Cubic Sr2TlTaO6 from first principles

Sr2TlTaO6 was derived from Ra2TlTaO6 (Fm-3m; itself a constructed crystal) by replacing Ra by Sr.

Method
Structure relaxed by r2SCAN in our DFT code. Relaxed separately: the hybrid HSE06 (our DFT code), PBEsol (our DFT code) and the machine-learned potential PET-MAD-S 1.6.

Computing times, on virtual CPUs of a shared AMD EPYC server
Method | k-points | One run
r2SCAN (our DFT code) | 6×6×6 | 22 s on 1 CPU
PBEsol (our DFT code) | 6×6×6 | 22 s on 1 CPU
r2SCAN-L (VASP) | 6×6×6 | not given
LAK (VASP) | 6×6×6 | not given
DD-r2SCANH (VASP) | 3×3×3 | not given
HSE06 (our DFT code) | 3×3×3 | 33 s on 1 CPU
PET-MAD-S 1.6 | n/a | 1.2 s on 1 CPU
One run is the wall time to compute the 10-atom cell from scratch, at fixed geometry with those k-points, plus any analysis of its bands, orbitals and charges, which differs between methods. One run of DD-r2SCANH (VASP) leaves out the run for its permittivity. Semilocal runs correct the energies, forces and stresses of HSE06 (our DFT code) for a coarse k-mesh, and a single run's time leaves them out.

Spin-orbit coupling is left out of the properties listed below, though the crystal holds Tl. The HSE06 k-mesh is coarse, which can put its gap about 0.05 eV off.

Properties
Property | r2SCAN | HSE06 | PBEsol | PET-MAD-S 1.6
Band gap (eV) | 3.38 | 4.49 | 2.92 | n/a
Formation energy (eV/atom) | −2.600 | −2.407 | −2.418 | n/a
Volume per atom (Å³) | 14.35 | 14.26 | 14.26 | 14.40
Bulk modulus (GPa) | n/a | 155 | 148 | 148
Harmonic-mean electron mass (m_e) | 0.365 | 0.368 | n/a | n/a
Mean electronic permittivity | 4.47 | n/a | 4.94 | n/a

In r2SCAN the gap is indirect; the valence edge is mainly O p; the conduction edge is mainly Tl s and Ta d.

Stability
At 0 K, r2SCAN finds it unstable, with imaginary vibration at the zone centre (down to 192i cm⁻¹).

Structure
data_Sr2TlTaO6
_symmetry_space_group_name_H-M 'Fm-3m'
_symmetry_Int_Tables_number 225
_cell_length_a 8.311
_cell_length_b 8.311
_cell_length_c 8.311
_cell_angle_alpha 90
_cell_angle_beta 90
_cell_angle_gamma 90
loop_
_atom_site_label
_atom_site_fract_x
_atom_site_fract_y
_atom_site_fract_z
O1 0 0 0.2634
Ta1 0 0 0.5
Tl1 0 0 0
Sr1 0.25 0.25 0.25

Ta has 6 O at 1.97 Å; Tl has 6 O at 2.19 Å.